Relaxed point defects in InGaAs2 (P-4m2)

Each is one defect in a periodic cell, named by the atoms that it adds and removes. Nearby atoms may have rearranged, and its site needn't be the most stable one. Unless it was free, the lattice is the bulk crystal's, which may come from another functional.

Se in place of one As atom (As23Ga12In12Se, charge -1), loosely relaxed in r2SCAN+rVV10:
48
Lattice="-4.1355 -8.271 -5.8978 4.1355 -8.271 5.8978 -8.271 4.1355 5.8978" pbc="T T T"
Se -4.138 -5.621 -3.45
Ga -2.118 -10.289 -2.968
Ga -6.385 -6.178 -2.717
Ga -1.899 -6.172 -2.662
As -2.086 -12.418 -1.678
As -6.237 -8.299 -1.521
As -2.013 -8.305 -1.504
As -6.324 -4.049 -1.475
As -1.981 -4.039 -1.462
In -4.124 -8.246 0.018
In -4.152 -4.123 -0.002
In 0.043 -8.33 0.094
In -8.405 -4.096 0.056
As -0.005 -10.598 1.396
As -4.097 -10.358 1.548
As -0.032 -6.108 1.492
As 0.007 -1.65 1.515
As -8.301 -6.195 1.608
As -4.154 -6.187 1.602
As -4.146 -2.057 1.607
As -8.308 -2.032 1.632
Ga -6.146 -10.409 2.91
Ga -2 -10.378 2.874
Ga -2.048 -6.192 2.916
Ga 1.975 -6.25 2.914
Ga -2.023 -2.015 2.903
Ga -6.228 -6.231 2.968
Ga -6.219 -2.083 2.973
As -6.231 -12.476 4.239
As 2.029 -8.36 4.181
As -2.032 -8.295 4.235
As -6.177 -8.337 4.268
As -6.21 -4.154 4.315
As -2.036 -4.11 4.254
As -6.196 -0.002 4.313
In -8.324 -11.786 5.702
In -8.284 -8.849 5.75
In -4.095 -8.284 5.841
In 0.042 -8.314 5.845
In -4.102 -4.137 5.869
In 0.037 -4.147 5.86
In -4.165 -0.031 5.961
In -8.201 0.285 5.983
As -4.119 -6.229 7.439
As 0.033 -6.235 7.441
As -4.152 -2.116 7.518
Ga -6.268 -6.286 8.73
Ga -2.04 -6.255 8.792

Se in place of one As atom (As47Ga24In24Se, charge +1), relaxed in r2SCAN+rVV10:
96
Lattice="0 8.271 11.7955 8.271 -12.4065 0 8.271 12.4065 0" pbc="T T T"
In 4.158 -0.018 0.002
In 12.387 -0.017 0.002
In 8.272 4.144 0.001
In 4.155 4.154 0.004
In 12.388 4.155 0.003
In 8.272 8.272 -0.001
Se 8.269 -10.338 1.595
As 8.272 -6.21 1.61
As 4.147 -2.076 1.59
As 8.271 -2.078 1.59
As 12.396 -2.076 1.59
As 4.162 2.068 1.574
As 8.273 2.067 1.581
As 12.385 2.067 1.572
As 4.149 6.209 1.593
As 8.271 6.21 1.592
As 12.395 6.211 1.592
As 8.272 10.345 1.606
Ga 6.186 -6.198 2.945
Ga 10.356 -6.198 2.945
Ga 6.188 10.331 2.942
Ga 10.355 10.329 2.944
Ga 6.209 -2.075 2.953
Ga 10.333 -2.073 2.952
Ga 2.167 2.067 3.01
Ga 6.219 2.067 2.964
Ga 10.327 2.067 2.962
Ga 14.379 2.066 3.01
Ga 6.21 6.207 2.955
Ga 10.332 6.206 2.954
As 6.204 -4.142 4.306
As 10.339 -4.141 4.305
As 2.059 -0.013 4.305
As 6.206 -0.007 4.301
As 10.338 -0.006 4.3
As 14.483 -0.013 4.307
As 2.062 4.145 4.31
As 6.209 4.138 4.305
As 10.337 4.137 4.304
As 14.483 4.145 4.311
As 6.207 8.275 4.305
As 10.335 8.272 4.305
In 8.272 -4.131 5.896
In 4.145 0.005 5.898
In 8.272 0.007 5.894
In 12.398 0.006 5.899
In 4.148 4.133 5.906
In 8.274 4.129 5.903
In 12.396 4.132 5.904
In 4.138 8.27 5.896
In 8.271 8.264 5.901
In 12.405 8.268 5.896
In 8.272 12.415 5.919
In 8.273 16.538 5.922
As 8.271 -6.194 7.488
As 8.273 -2.063 7.48
As 4.134 2.064 7.494
As 8.271 2.061 7.49
As 12.412 2.065 7.495
As 4.136 6.207 7.49
As 8.273 6.197 7.485
As 12.411 6.204 7.489
As 4.145 10.338 7.482
As 8.271 10.333 7.483
As 12.399 10.339 7.48
As 8.272 14.475 7.503
Ga 6.201 -2.064 8.825
Ga 10.342 -2.065 8.827
Ga 6.205 2.071 8.846
Ga 10.338 2.072 8.843
Ga 2.068 6.199 8.846
Ga 6.208 6.194 8.845
Ga 10.337 6.193 8.844
Ga 14.475 6.199 8.848
Ga 6.207 10.338 8.846
Ga 10.335 10.338 8.845
Ga 6.203 14.477 8.857
Ga 10.34 14.477 8.855
As 6.18 -0.011 10.196
As 10.366 -0.009 10.193
As 2.069 4.138 10.206
As 6.204 4.131 10.205
As 10.342 4.13 10.204
As 14.475 4.139 10.207
As 2.096 8.282 10.193
As 6.21 8.266 10.193
As 10.335 8.266 10.191
As 14.45 8.285 10.193
As 6.209 12.404 10.199
As 10.334 12.404 10.198
In 8.273 0.086 11.728
In 8.272 20.596 11.727
In 4.137 4.135 11.792
In 8.273 4.133 11.793
In 12.407 4.135 11.793
In 8.273 8.262 11.794
